Relaxed point defects in Ca10V6O25 (P1)

Each is one defect in a periodic cell, named by the atoms that it adds and removes. Nearby atoms may have rearranged, and its site needn't be the most stable one. Unless it was free, the lattice is the bulk crystal's, which may come from another functional.

O in place of one V atom (Ca20O51V11, charge +1), loosely relaxed in r2SCAN:
82
Lattice="0.2257 -4.8425 -8.4691 -6.9048 -9.5376 0.0224 -6.8677 4.819 -8.3718" pbc="T T T"
Ca -6.664 -0.039 -16.766
O -10.517 -7.431 -14.989
V -11.73 -8.452 -14.369
V -8.565 -1.098 -13.927
O -7.059 -1.682 -13.398
O -9.719 -2.206 -13.318
O -11.654 -8.502 -12.642
O -9.335 -6.019 -12.44
Ca -11.81 -5.843 -12.203
O -6.893 -7.001 -11.976
O -6.156 -3.92 -11.809
Ca -8.485 -3.496 -11.779
Ca -6.774 0.26 -11.59
Ca -10.133 -9.691 -11.341
V -8.335 -6.573 -11.15
O -5.163 -1.364 -11.129
O -10.637 -3.912 -10.899
O -3.586 -3.742 -10.903
O -7.973 -11.032 -10.723
V -5.138 -3.031 -10.738
O -8.197 -1.466 -10.593
O -8.931 -7.964 -10.318
O -8.206 -5.242 -10.07
O -5.289 -8.987 -9.889
O -4.762 -6.143 -9.823
O -12.024 -6.153 -9.581
O -5.458 1.015 -9.596
V -8.458 -11.127 -9.055
O -5.507 -3.21 -9.065
O -3.09 -0.851 -9.082
V -5.177 -7.565 -8.938
V -8.585 -1.511 -8.897
O -10.091 -0.741 -8.83
O -5.283 2.153 -8.8
Ca -3.346 -4.658 -8.639
Ca -10.379 -4.567 -8.596
O -1.566 -3.183 -8.473
Ca -6.905 -4.846 -8.158
O -8.62 -3.099 -8.237
O -6.626 -7.264 -8.051
Ca -8.788 1.513 -8.085
Ca -8.857 -8.233 -7.986
O -7.568 -10.205 -7.903
Ca -5.127 -0.987 -7.852
O -6.507 2.372 -7.947
O -3.95 -7.864 -7.786
O -7.595 -0.561 -7.844
Ca -5.113 -10.575 -7.677
O -1.716 -5.878 -7.291
O -9.008 -5.93 -7.222
O -4.897 -5.169 -6.738
O -11.801 -5.119 -6.731
O -3.68 -2.673 -6.724
O -3.82 0.645 -6.693
O -6.375 -12.678 -6.508
O -6.396 -2.918 -6.409
V -4.895 -3.614 -5.984
Ca -1.496 -2.272 -5.919
Ca -8.528 -2.286 -5.812
O -4.875 0.06 -5.8
Ca -5.256 2.288 -5.761
O -5.22 -9.651 -5.711
Ca -5.171 -7.475 -5.724
V -8.854 -5.937 -5.492
O -7.486 -6.855 -5.098
O -8.679 -4.367 -4.772
O -1.882 -4.384 -4.771
O -10.129 -6.682 -4.63
O -4.795 -3.616 -4.259
O -2.64 -1.243 -4.041
O -0.173 -2.194 -3.683
Ca -4.993 -1.037 -3.714
Ca -8.649 -8.257 -3.401
O -5.186 -6.373 -3.252
Ca -6.779 -4.59 -3.275
O -6.429 -8.844 -3.063
Ca -3.451 -4.911 -2.839
V -1.592 -1.832 -2.805
V -5.251 -7.856 -2.37
O -2.022 -3.308 -1.994
O -1.531 -0.586 -1.645
O -5.487 -7.793 -0.661

O in place of one V atom (Ca20O51V11, charge -1), loosely relaxed in r2SCAN:
82
Lattice="0.2257 -4.8425 -8.4691 -6.9048 -9.5376 0.0224 -6.8677 4.819 -8.3718" pbc="T T T"
Ca -6.721 -0.045 -16.607
O -10.379 -7.574 -15.16
O -13.146 -7.801 -14.8
V -11.624 -8.449 -14.368
V -8.645 -1.095 -13.881
O -7.13 -1.718 -13.436
O -9.404 -5.519 -12.866
O -11.496 -8.401 -12.652
Ca -11.641 -5.8 -12.149
O -7.085 -6.857 -11.915
Ca -8.533 -3.666 -11.809
Ca -6.663 0.16 -11.729
O -6.242 -3.976 -11.526
O -5.048 -1.524 -11.514
Ca -6.78 -9.312 -11.442
O -8.312 -6.535 -11.254
Ca -10.147 -9.634 -11.194
O -3.577 -3.866 -10.948
O -10.625 -3.724 -10.829
V -5.074 -3.044 -10.735
O -8.194 -1.298 -10.714
O -8.003 -11.253 -10.599
O -8.51 -8.575 -10.16
O -8.177 -5.595 -10.248
O -5.228 -8.959 -9.762
O -5.411 0.665 -9.835
O -11.701 -6.07 -9.677
O -4.806 -6.071 -9.685
V -8.596 -1.574 -9.063
O -5.355 -3.092 -9.025
O -3.207 -1.057 -8.965
V -8.514 -11.141 -8.943
O -10.173 -0.947 -8.947
V -5.076 -7.537 -8.818
O -8.474 -3.259 -8.758
V -5.193 2.034 -8.841
Ca -3.362 -4.571 -8.561
Ca -10.386 -4.493 -8.548
Ca -6.779 -4.846 -8.299
O -1.578 -3.172 -8.242
Ca -8.603 -8.055 -8.09
Ca -8.729 1.468 -7.978
O -7.682 -0.665 -7.911
O -6.616 2.356 -7.903
O -7.624 -10.22 -7.754
O -6.457 -7.251 -7.838
Ca -5.125 -10.653 -7.741
O -10.897 -7.908 -7.676
O -3.834 -7.834 -7.695
Ca -5.249 -1.014 -7.626
O -1.824 -5.838 -7.238
O -8.804 -5.719 -7.24
O -11.853 -5.149 -6.661
O -4.864 -5.163 -6.64
O -6.504 -3.021 -6.464
O -3.763 -2.647 -6.541
V -5.007 -3.614 -5.887
Ca -1.493 -2.311 -5.887
O -5.066 -9.708 -5.758
Ca -5.163 -7.477 -5.658
O -5.409 -0.073 -5.652
Ca -5.299 2.115 -5.667
Ca -8.512 -2.184 -5.623
V -8.771 -5.908 -5.509
O -7.395 -6.8 -5.087
O -2.94 -6.973 -4.854
O -10.018 -6.877 -4.852
O -8.753 -4.39 -4.667
O -1.892 -4.36 -4.733
O -4.992 -3.547 -4.155
O -2.536 -1.17 -4.036
Ca -5.048 -0.977 -3.709
O -0.124 -2.267 -3.522
Ca -8.619 -8.28 -3.447
O -6.338 -8.807 -3.264
O -5.286 -6.281 -3.139
Ca -3.51 -4.859 -2.823
V -1.568 -1.792 -2.739
V -5.304 -7.808 -2.357
O -2.217 -3.155 -1.885
O -1.405 -0.497 -1.637
O -5.655 -7.845 -0.655

O in place of one V atom (Ca20O51V11, charge -3), loosely relaxed in r2SCAN:
82
Lattice="0.2257 -4.8425 -8.4691 -6.9048 -9.5376 0.0224 -6.8677 4.819 -8.3718" pbc="T T T"
Ca -8.546 -3.28 -16.438
O -10.532 -7.481 -15.075
V -11.715 -8.466 -14.356
V -8.611 -1.124 -13.902
O -7.004 -1.519 -13.529
O -9.626 -2.369 -13.357
O -8.716 -9.317 -12.896
O -9.223 -5.9 -12.825
O -11.609 -8.416 -12.635
O -7.055 -7.042 -12.381
Ca -11.744 -5.822 -12.187
O -8.278 -6.517 -11.773
Ca -6.76 0.131 -11.712
O -6.207 -4.061 -11.603
Ca -8.484 -4.164 -11.489
O -5.107 -1.543 -11.546
Ca -10.316 -9.571 -11.096
O -10.647 -3.788 -10.918
O -3.577 -3.824 -10.919
V -5.1 -3.066 -10.769
O -8.22 -1.426 -10.642
O -7.676 -11.448 -10.516
O -8.454 -9.117 -9.956
O -5.395 0.716 -9.878
O -5.276 -8.906 -9.779
O -4.627 -6.103 -9.762
O -11.847 -6.001 -9.744
O -8.55 -5.398 -9.576
O -5.475 -3.102 -9.081
O -3.303 -1.306 -9.134
V -8.483 -10.92 -9.028
V -8.578 -1.413 -8.952
V -5.235 2.107 -8.882
V -5.064 -7.479 -8.843
O -10.109 -0.674 -8.821
Ca -8.617 -7.452 -8.56
Ca -10.334 -4.503 -8.573
Ca -3.319 -4.376 -8.56
Ca 0.11 -4.755 -8.269
O -1.514 -3.064 -8.289
Ca -6.92 -4.73 -8.23
O -8.58 -2.967 -8.246
O -7.528 -0.437 -8.009
O -6.463 -7.101 -7.909
O -6.619 2.386 -7.888
O -10.824 -7.714 -7.815
Ca -5.187 -10.587 -7.686
O -3.885 -7.859 -7.679
Ca -5.191 -1.045 -7.681
O -7.71 -10.204 -7.622
O -1.837 -5.781 -7.265
O -8.821 -5.527 -6.979
O -11.837 -5.143 -6.68
O -4.786 -5.224 -6.583
O -3.744 -2.706 -6.621
O -6.436 -3.086 -6.474
O -6.369 -12.667 -6.434
Ca -1.522 -2.244 -6.025
V -4.943 -3.675 -5.88
Ca -8.565 -2.581 -5.808
O -5.133 -9.685 -5.727
O -5.216 -0.045 -5.749
Ca -5.251 2.137 -5.723
Ca -5.126 -7.493 -5.636
V -8.795 -5.947 -5.332
O -7.318 -6.673 -4.933
O -9.993 -7.053 -4.821
O -1.997 -4.433 -4.689
O -4.922 -3.559 -4.157
O -2.58 -1.221 -4.038
Ca -5.081 -1.034 -3.818
O -0.134 -2.26 -3.572
Ca -8.589 -8.31 -3.357
O -6.344 -8.824 -3.23
O -5.165 -6.306 -3.162
Ca -7.013 -4.613 -2.991
Ca -3.498 -4.835 -2.778
V -1.573 -1.816 -2.771
V -5.288 -7.821 -2.354
O -2.121 -3.209 -1.898
O -1.411 -0.525 -1.662
O -5.512 -7.828 -0.634

O in place of one V atom (Ca20O51V11, charge -5), loosely relaxed in r2SCAN:
82
Lattice="0.2257 -4.8425 -8.4691 -6.9048 -9.5376 0.0224 -6.8677 4.819 -8.3718" pbc="T T T"
O -10.387 -7.631 -15.103
V -11.683 -8.537 -14.498
V -8.595 -1.008 -13.975
O -7.07 -1.627 -13.557
O -9.581 -5.56 -13.2
O -8.527 -9.346 -12.779
O -11.663 -8.732 -12.808
Ca -11.787 -5.722 -12.277
O -9.761 -6.723 -12.218
O -6.893 -6.917 -12.136
Ca -6.691 0.125 -11.786
O -6.238 -4.081 -11.501
O -5.124 -1.566 -11.488
Ca -8.231 -5.252 -11.399
Ca -6.745 -9.06 -11.346
Ca -10.289 -9.504 -11.153
O -10.537 -3.781 -10.911
O -3.583 -3.844 -10.902
V -5.113 -3.086 -10.718
O -7.811 -11.359 -10.592
O -8.144 -1.214 -10.645
O -5.353 0.785 -9.954
O -8.511 -9.043 -9.901
O -4.573 -6.135 -9.672
O -11.893 -5.939 -9.732
O -5.314 -8.924 -9.574
O -8.479 -5.792 -9.34
O -3.362 -1.282 -9.169
V -8.55 -10.868 -9.085
O -5.439 -3.133 -9.015
V -8.548 -1.441 -8.992
O -10.1 -0.737 -8.881
V -5.214 2.138 -8.908
V -4.997 -7.483 -8.707
Ca -10.233 -4.598 -8.606
Ca -3.313 -4.336 -8.554
O -8.487 -3.065 -8.499
Ca 0.141 -4.715 -8.393
O -1.491 -3.013 -8.326
Ca -8.523 -7.711 -8.189
Ca -6.907 -4.765 -8.135
Ca -8.75 1.537 -8.084
O -7.545 -0.482 -7.964
O -6.631 2.329 -7.944
O -10.837 -7.714 -7.798
Ca -5.16 -10.591 -7.701
O -7.812 -10.108 -7.65
O -6.36 -7.084 -7.735
Ca -5.227 -1.035 -7.651
O -3.79 -7.883 -7.568
O -1.81 -5.759 -7.344
O -8.838 -5.449 -6.859
O -11.927 -5.185 -6.887
O -4.787 -5.157 -6.65
O -3.715 -2.652 -6.628
O -6.277 -12.572 -6.542
O -6.43 -3.035 -6.397
Ca -1.429 -2.163 -6.084
V -4.909 -3.633 -5.886
O -5.462 -9.623 -5.807
O -5.22 -0.016 -5.732
Ca -5.282 2.156 -5.736
Ca -5.187 -7.469 -5.593
Ca -8.506 -2.455 -5.426
V -8.773 -5.947 -5.25
O -7.408 -6.929 -5.016
O -2.969 -6.719 -4.897
O -10.081 -6.93 -4.755
O -1.777 -4.269 -4.826
O -4.764 -3.615 -4.172
O -2.487 -1.143 -4.119
Ca -5.121 -1.066 -3.783
O -0.086 -2.273 -3.554
Ca -8.588 -8.315 -3.364
O -6.31 -8.78 -3.153
O -5.176 -6.283 -3.127
Ca -3.33 -5.015 -2.975
V -1.562 -1.816 -2.832
V -5.172 -7.81 -2.338
O -2.217 -3.182 -1.996
O -1.408 -0.54 -1.704
O -5.458 -7.783 -0.632

O in place of one V atom (Ca20O51V11, charge -2, atomic moments summing to 0.9 μB), loosely relaxed in r2SCAN:
82
Lattice="0.2257 -4.8425 -8.4691 -6.9048 -9.5376 0.0224 -6.8677 4.819 -8.3718" pbc="T T T"
O -10.356 -7.558 -15.119
O -13.117 -7.764 -14.802
V -11.614 -8.446 -14.372
Ca -8.293 -7.052 -13.915
V -8.673 -1.074 -13.906
O -7.171 -1.766 -13.518
O -9.424 -5.416 -12.986
O -11.503 -8.381 -12.654
Ca -11.625 -5.746 -12.221
Ca -8.54 -3.708 -11.841
O -6.954 2.562 -11.845
O -7.058 -6.957 -11.743
Ca -6.696 0.18 -11.745
O -6.228 -3.982 -11.63
O -5.096 -1.523 -11.616
Ca -6.792 -9.419 -11.359
Ca -10.263 -9.612 -11.15
O -8.3 -6.55 -11.115
O -3.611 -3.85 -10.984
O -10.622 -3.708 -10.856
V -5.108 -3.032 -10.791
O -8.201 -1.307 -10.742
O -7.791 -11.454 -10.551
O -8.171 -5.49 -10.167
O -8.495 -9.137 -9.858
O -5.372 0.645 -9.87
O -5.218 -8.946 -9.741
O -11.509 -6.154 -9.75
O -4.649 -6.076 -9.683
O -3.353 -1.423 -9.199
O -5.48 -3.104 -9.095
V -8.576 -1.534 -9.071
V -8.557 -10.986 -9.034
O -10.154 -0.907 -8.948
V -5.142 2.027 -8.884
V -5.014 -7.512 -8.819
O -8.481 -3.204 -8.701
Ca -10.362 -4.476 -8.574
Ca -3.355 -4.325 -8.56
Ca -6.821 -4.821 -8.274
Ca 0.09 -4.765 -8.226
O -1.492 -3.067 -8.239
Ca -8.545 -8.021 -8.003
O -7.62 -0.572 -8.005
Ca -8.704 1.536 -8.017
O -6.577 2.421 -7.99
O -6.428 -7.184 -7.886
Ca -5.114 -10.631 -7.718
O -10.877 -7.967 -7.7
O -3.82 -7.882 -7.663
Ca -5.255 -1.029 -7.661
O -7.885 -10.175 -7.558
O -1.881 -5.784 -7.262
O -8.818 -5.665 -7.176
O -11.848 -5.146 -6.669
O -4.932 -5.152 -6.632
O -3.797 -2.684 -6.604
O -6.541 -2.993 -6.438
Ca -1.494 -2.246 -5.992
V -5.045 -3.609 -5.881
O -5.241 -9.665 -5.787
Ca -5.181 -7.462 -5.669
O -5.375 -0.103 -5.676
Ca -5.306 2.094 -5.682
V -8.782 -5.9 -5.458
O -7.395 -6.794 -5.081
O -10.014 -6.922 -4.874
O -2.993 -6.903 -4.845
O -1.85 -4.343 -4.752
O -8.798 -4.423 -4.53
O -4.981 -3.541 -4.154
O -2.514 -1.165 -4.049
Ca -5.045 -0.99 -3.705
Ca -8.606 -8.319 -3.436
O -6.322 -8.825 -3.227
O -5.277 -6.275 -3.117
Ca -3.49 -4.878 -2.855
V -1.556 -1.796 -2.749
V -5.303 -7.805 -2.336
O -2.193 -3.182 -1.916
O -1.406 -0.504 -1.641
O -5.557 -7.881 -0.617

O in place of one V atom (Ca20O51V11, charge -4, atomic moments summing to 0.9 μB), loosely relaxed in r2SCAN:
82
Lattice="0.2257 -4.8425 -8.4691 -6.9048 -9.5376 0.0224 -6.8677 4.819 -8.3718" pbc="T T T"
O -10.394 -7.596 -15.134
V -11.65 -8.494 -14.439
V -8.586 -1.003 -13.959
O -9.561 -5.325 -13.47
O -7.048 -1.592 -13.548
O -8.562 -9.279 -12.853
O -11.611 -8.566 -12.721
O -9.779 -6.452 -12.58
O -7.006 -6.856 -12.202
Ca -11.9 -5.835 -12.146
Ca -6.679 0.132 -11.773
Ca -8.287 -5.13 -11.456
O -6.254 -4.092 -11.475
O -5.133 -1.581 -11.516
Ca -6.805 -9 -11.372
Ca -10.275 -9.634 -11.158
O -10.547 -3.884 -10.943
O -3.59 -3.835 -10.896
V -5.122 -3.089 -10.713
O -7.806 -11.339 -10.577
O -8.137 -1.212 -10.635
O -8.535 -9.043 -9.903
O -5.346 0.733 -9.906
O -4.649 -6.118 -9.651
O -11.886 -5.98 -9.708
O -5.318 -8.933 -9.613
O -8.493 -5.792 -9.423
V -8.524 -10.873 -9.051
O -3.336 -1.306 -9.125
O -5.436 -3.117 -9.012
V -8.548 -1.459 -8.988
O -10.108 -0.766 -8.889
V -5.217 2.097 -8.875
V -5.018 -7.504 -8.716
Ca -10.235 -4.618 -8.588
Ca -3.293 -4.341 -8.563
O -8.486 -3.084 -8.483
Ca 0.155 -4.742 -8.345
O -1.457 -3.016 -8.31
Ca -8.545 -7.7 -8.214
Ca -6.883 -4.803 -8.2
Ca -8.749 1.522 -8.032
O -7.566 -0.517 -7.927
O -6.628 2.325 -7.913
Ca -5.096 -10.646 -7.77
O -10.842 -7.723 -7.76
O -6.374 -7.14 -7.721
O -7.767 -10.112 -7.618
O -3.805 -7.899 -7.58
Ca -5.217 -1.048 -7.64
O -1.808 -5.755 -7.327
O -8.806 -5.514 -6.9
O -11.893 -5.166 -6.78
O -4.778 -5.193 -6.632
O -3.712 -2.685 -6.615
O -6.256 -12.556 -6.5
O -6.415 -3.068 -6.433
Ca -1.463 -2.206 -6.063
V -4.911 -3.664 -5.883
O -5.24 -9.677 -5.759
O -5.233 -0.025 -5.72
Ca -5.268 2.151 -5.702
Ca -5.122 -7.406 -5.58
Ca -8.455 -2.397 -5.593
V -8.753 -5.926 -5.261
O -7.364 -6.86 -4.974
O -2.939 -6.749 -4.889
O -1.795 -4.272 -4.795
O -10.05 -6.905 -4.721
O -4.821 -3.618 -4.162
O -2.524 -1.147 -4.09
Ca -5.174 -1.078 -3.786
O -0.139 -2.284 -3.517
Ca -8.599 -8.289 -3.34
O -6.332 -8.821 -3.172
O -5.128 -6.36 -3.143
Ca -3.348 -4.994 -2.948
V -1.614 -1.806 -2.789
V -5.163 -7.877 -2.356
O -2.27 -3.163 -1.944
O -1.437 -0.526 -1.667
O -5.434 -7.832 -0.645

Ca in place of one O atom (Ca21O49V12, charge +2), loosely relaxed in r2SCAN:
82
Lattice="0.2257 -4.8425 -8.4691 -6.9048 -9.5376 0.0224 -6.8677 4.819 -8.3718" pbc="T T T"
Ca -6.618 0.049 -16.489
O -10.315 -7.232 -14.857
O -13.095 -7.718 -14.764
Ca -9.859 -4.706 -14.4
V -11.54 -8.301 -14.277
V -8.61 -1.212 -13.845
O -9.633 -2.539 -13.368
O -7.074 -1.669 -13.288
O -11.526 -8.405 -12.553
O -9.292 -5.877 -12.414
Ca -11.891 -5.887 -12.027
O -6.901 -6.949 -11.876
Ca -6.707 0.125 -11.58
O -6.133 -3.972 -11.527
Ca -8.356 -3.367 -11.511
Ca -10.089 -9.754 -11.324
O -5.059 -1.469 -11.291
V -8.349 -6.511 -11.091
O -10.619 -3.755 -10.88
O -3.473 -3.786 -10.844
O -8.024 -11.049 -10.632
V -5.011 -3.043 -10.64
O -8.16 -1.34 -10.416
O -8.875 -7.97 -10.33
O -8.202 -5.245 -9.934
O -5.266 -8.955 -9.761
O -11.57 -6.15 -9.64
O -4.685 -6.133 -9.626
O -5.789 0.698 -9.511
V -8.524 -11.117 -8.965
O -10.49 -1.215 -8.994
O -3.181 -0.944 -9.022
O -5.313 -3.164 -8.949
V -4.957 -7.595 -8.774
V -8.827 -1.336 -8.805
V -5.153 2.052 -8.687
Ca -10.299 -4.426 -8.603
Ca -3.252 -4.587 -8.547
O -1.511 -3.137 -8.276
Ca -6.636 -4.923 -8.194
Ca -8.464 1.794 -8.248
Ca -8.599 -7.988 -8.018
O -7.638 -10.098 -7.884
Ca -5.374 -10.695 -7.759
O -6.363 -7.288 -7.813
O -3.652 -8.006 -7.722
O -10.841 -8.017 -7.585
Ca -5.122 -1.003 -7.613
O -6.431 2.575 -7.644
O -8.248 -0.516 -7.344
O -1.715 -5.807 -7.177
O -8.787 -5.65 -7.226
O -11.624 -4.932 -6.665
O -4.708 -5.264 -6.587
O -3.669 -2.69 -6.554
O -6.391 -3.185 -6.508
V -4.873 -3.696 -5.883
Ca -1.49 -2.415 -5.79
O -5.075 -9.662 -5.704
Ca -5.311 -7.409 -5.572
Ca -8.193 -2.283 -5.625
O -5.429 -0.158 -5.635
Ca -5.318 2.035 -5.559
V -8.815 -5.862 -5.503
O -7.527 -6.907 -5.137
O -10.108 -6.686 -4.747
O -2.04 -4.535 -4.662
O -8.63 -4.373 -4.63
O -4.904 -3.606 -4.164
O -2.496 -1.033 -4.018
Ca -4.979 -1.022 -3.701
O -0.18 -2.333 -3.582
Ca -8.623 -8.226 -3.452
O -5.294 -6.337 -3.263
O -6.387 -8.835 -3.172
Ca -6.843 -4.519 -3.08
Ca -3.543 -4.909 -2.761
V -1.584 -1.784 -2.754
V -5.283 -7.822 -2.361
O -2.292 -3.172 -2.034
O -1.34 -0.714 -1.445
O -5.639 -7.834 -0.67

Ca in place of one O atom (Ca21O49V12, charge +3, atomic moments summing to 0.7 μB), loosely relaxed in r2SCAN:
82
Lattice="0.2257 -4.8425 -8.4691 -6.9048 -9.5376 0.0224 -6.8677 4.819 -8.3718" pbc="T T T"
Ca -6.602 0.057 -16.481
O -10.356 -7.174 -15.042
O -13.096 -7.738 -14.79
Ca -9.916 -4.807 -14.432
V -11.504 -8.25 -14.326
V -8.638 -1.237 -13.85
O -9.678 -2.552 -13.396
O -7.129 -1.744 -13.239
O -11.495 -8.303 -12.589
O -9.045 -5.693 -12.452
Ca -11.932 -5.917 -11.997
O -6.806 -6.962 -11.68
O -6.04 -3.922 -11.66
Ca -8.336 -3.395 -11.598
Ca -6.724 0.126 -11.607
Ca -10.073 -9.683 -11.378
O -5.044 -1.416 -11.287
V -8.305 -6.447 -11.057
O -10.567 -3.76 -10.794
O -3.444 -3.754 -10.792
V -4.991 -3.003 -10.662
O -7.973 -11.015 -10.62
O -9.03 -7.824 -10.326
O -8.179 -1.408 -10.308
O -8.164 -5.162 -9.911
O -5.313 -8.945 -9.828
O -11.64 -6.21 -9.57
O -4.702 -6.131 -9.583
O -5.997 0.717 -9.452
O -3.181 -0.931 -9.095
V -8.528 -11.123 -8.982
O -5.428 -3.134 -9.006
O -10.508 -1.05 -9.028
V -4.987 -7.637 -8.79
V -8.915 -1.425 -8.755
Ca -10.309 -4.596 -8.593
V -5.246 2.001 -8.618
Ca -3.246 -4.602 -8.538
O -1.51 -3.154 -8.319
Ca -8.479 1.834 -8.266
Ca -6.615 -5.012 -8.153
Ca -8.674 -8.026 -8.023
Ca -5.435 -10.677 -7.756
O -7.703 -10.128 -7.829
O -3.68 -8.083 -7.755
O -6.382 -7.365 -7.802
Ca -5.053 -1.02 -7.722
O -4.05 1.339 -7.568
O -6.453 2.566 -7.525
O -8.267 -0.465 -7.44
O -1.712 -5.813 -7.177
O -8.779 -5.738 -7.243
O -11.591 -4.913 -6.652
O -4.666 -5.277 -6.582
O -3.675 -2.687 -6.635
O -6.42 -3.274 -6.54
V -4.866 -3.696 -5.929
Ca -1.478 -2.407 -5.828
O -5.117 -9.705 -5.665
Ca -5.315 -7.441 -5.56
O -5.688 -0.406 -5.613
V -8.826 -5.843 -5.496
Ca -7.505 -1.643 -5.491
Ca -5.376 1.906 -5.477
O -7.466 -6.765 -5.035
O -10.09 -6.759 -4.775
O -2.036 -4.554 -4.664
O -8.715 -4.357 -4.642
O -4.888 -3.56 -4.21
O -2.514 -1.022 -3.998
O -0.2 -2.347 -3.624
Ca -4.892 -1.055 -3.557
Ca -8.582 -8.184 -3.428
O -5.235 -6.36 -3.271
Ca -6.829 -4.586 -3.22
O -6.354 -8.837 -3.136
Ca -3.565 -4.877 -2.824
V -1.581 -1.803 -2.763
V -5.241 -7.823 -2.339
O -2.283 -3.202 -2.052
O -1.304 -0.781 -1.428
O -5.632 -7.793 -0.663

Ca in place of one O atom (Ca21O49V12, charge +1, atomic moments summing to 0.9 μB), loosely relaxed in r2SCAN:
82
Lattice="0.2257 -4.8425 -8.4691 -6.9048 -9.5376 0.0224 -6.8677 4.819 -8.3718" pbc="T T T"
Ca -6.621 0.063 -16.467
O -13.089 -7.727 -14.755
O -10.328 -7.181 -14.826
Ca -9.83 -4.672 -14.426
V -11.521 -8.286 -14.265
V -8.597 -1.205 -13.848
O -9.646 -2.502 -13.358
O -7.056 -1.662 -13.304
O -11.513 -8.392 -12.539
O -9.173 -5.675 -12.474
O -6.888 -7.003 -11.981
Ca -11.81 -5.838 -12.045
O -6.106 -3.944 -11.557
Ca -6.731 0.133 -11.576
Ca -8.391 -3.46 -11.526
Ca -10.059 -9.718 -11.303
O -5.058 -1.429 -11.234
V -8.329 -6.502 -11.078
O -10.673 -3.746 -10.872
O -3.459 -3.746 -10.782
O -8.02 -11.073 -10.614
V -5.013 -3.023 -10.627
O -8.181 -1.378 -10.443
O -8.721 -8.073 -10.3
O -8.296 -5.191 -9.863
O -5.237 -8.953 -9.758
O -11.565 -6.182 -9.656
O -4.697 -6.128 -9.641
O -5.92 0.726 -9.464
V -8.531 -11.135 -8.954
O -10.494 -1.223 -8.983
O -3.187 -0.957 -9.004
O -5.364 -3.165 -8.948
V -4.939 -7.589 -8.776
V -8.824 -1.344 -8.822
V -5.171 2.051 -8.679
Ca -10.25 -4.477 -8.641
Ca -3.273 -4.604 -8.527
O -1.531 -3.157 -8.261
Ca -8.399 1.769 -8.29
Ca -6.69 -4.936 -8.214
Ca -8.585 -8.008 -8.049
O -7.65 -10.141 -7.838
O -3.598 -7.974 -7.766
O -6.339 -7.303 -7.796
Ca -5.368 -10.693 -7.747
O -10.855 -8.061 -7.61
Ca -5.159 -1.022 -7.625
O -6.405 2.619 -7.609
O -8.219 -0.505 -7.381
O -1.707 -5.822 -7.182
O -8.804 -5.707 -7.213
O -11.578 -4.907 -6.663
O -4.706 -5.278 -6.589
O -3.687 -2.703 -6.572
O -6.413 -3.216 -6.499
V -4.887 -3.711 -5.886
Ca -1.493 -2.397 -5.813
O -5.06 -9.624 -5.724
O -5.443 -0.177 -5.654
Ca -8.184 -2.239 -5.579
Ca -5.324 -7.393 -5.547
V -8.84 -5.897 -5.494
Ca -5.321 2.006 -5.543
O -7.543 -6.932 -5.122
O -10.131 -6.73 -4.73
O -2.01 -4.517 -4.679
O -8.671 -4.397 -4.649
O -4.879 -3.624 -4.169
O -2.503 -1.036 -4.014
Ca -5.051 -1.063 -3.705
O -0.147 -2.295 -3.613
Ca -8.641 -8.233 -3.439
O -5.323 -6.325 -3.259
O -6.406 -8.834 -3.19
Ca -6.899 -4.433 -3.044
Ca -3.545 -4.929 -2.764
V -1.556 -1.786 -2.775
V -5.33 -7.807 -2.356
O -2.224 -3.209 -2.078
O -1.317 -0.74 -1.444
O -5.712 -7.802 -0.673

Ca in place of one V atom (Ca21O50V11, charge -3), loosely relaxed in r2SCAN:
82
Lattice="0.2257 -4.8425 -8.4691 -6.9048 -9.5376 0.0224 -6.8677 4.819 -8.3718" pbc="T T T"
O -10.532 -7.371 -14.938
O -13.21 -7.873 -14.788
V -11.668 -8.477 -14.346
Ca -8.21 -6.981 -13.988
V -8.628 -1.117 -13.89
O -7.273 -2.074 -13.541
O -9.415 -5.561 -12.721
O -11.568 -8.589 -12.633
Ca -11.655 -5.621 -12.305
O -6.975 -7.142 -12.1
Ca -8.536 -3.661 -11.815
O -6.757 2.577 -11.658
O -6.203 -4.093 -11.634
O -5.191 -1.589 -11.552
Ca -6.803 -9.251 -11.454
Ca -6.697 0.175 -11.544
Ca -10.188 -9.839 -11.235
Ca -8.746 -6.645 -10.881
O -3.555 -3.794 -10.91
O -10.753 -3.624 -10.948
V -5.13 -3.115 -10.779
O -8.031 -11.279 -10.701
O -8.199 -1.483 -10.586
O -8.629 -8.717 -10.008
O -4.547 -6.211 -9.87
O -11.104 -6.306 -9.836
O -8.397 -4.8 -9.834
O -5.252 0.582 -9.811
O -5.283 -8.993 -9.715
O -5.463 -3.139 -9.079
O -3.284 -1.282 -9.072
V -8.539 -11.144 -9.048
V -11.869 -7.534 -8.893
V -5.041 -7.518 -8.882
V -8.568 -1.376 -8.885
O -10.135 -0.717 -8.868
Ca -10.231 -4.37 -8.657
Ca -3.358 -4.544 -8.642
O -1.51 -3.195 -8.392
Ca 0.177 -4.78 -8.257
Ca -6.98 -4.65 -8.195
Ca -8.679 1.752 -8.2
O -6.444 2.533 -8.165
O -6.467 -7.083 -8.007
O -8.558 -2.827 -7.996
O -7.544 -0.274 -8.048
Ca -8.508 -8.142 -7.91
Ca -5.119 -10.557 -7.653
O -7.715 -10.286 -7.736
O -3.831 -7.827 -7.712
Ca -5.207 -1.024 -7.669
O -10.848 -8.04 -7.618
O -8.921 -5.77 -7.198
O -1.824 -5.779 -7.238
O -4.856 -5.173 -6.759
O -11.789 -5.109 -6.769
O -3.637 -2.715 -6.666
O -6.354 -2.944 -6.411
V -4.879 -3.652 -5.951
Ca -1.457 -2.289 -6.015
O -5.465 -9.518 -5.783
Ca -5.238 -7.357 -5.738
O -5.324 -0.123 -5.705
Ca -5.326 2.034 -5.695
V -8.864 -5.963 -5.497
O -7.515 -6.962 -5.178
O -10.129 -6.888 -4.798
O -3.086 -6.719 -4.779
O -1.608 -4.393 -4.754
O -8.801 -4.461 -4.655
O -4.731 -3.681 -4.238
O -2.263 -1.14 -4.122
Ca -5.295 -1.212 -3.789
Ca -8.687 -8.348 -3.515
O -5.443 -6.27 -3.171
O -6.509 -8.882 -2.99
Ca -3.469 -5.063 -2.884
V -1.453 -1.854 -2.764
V -5.424 -7.76 -2.321
O -2.065 -3.348 -2.119
O -1.538 -0.745 -1.463
O -5.579 -7.739 -0.591
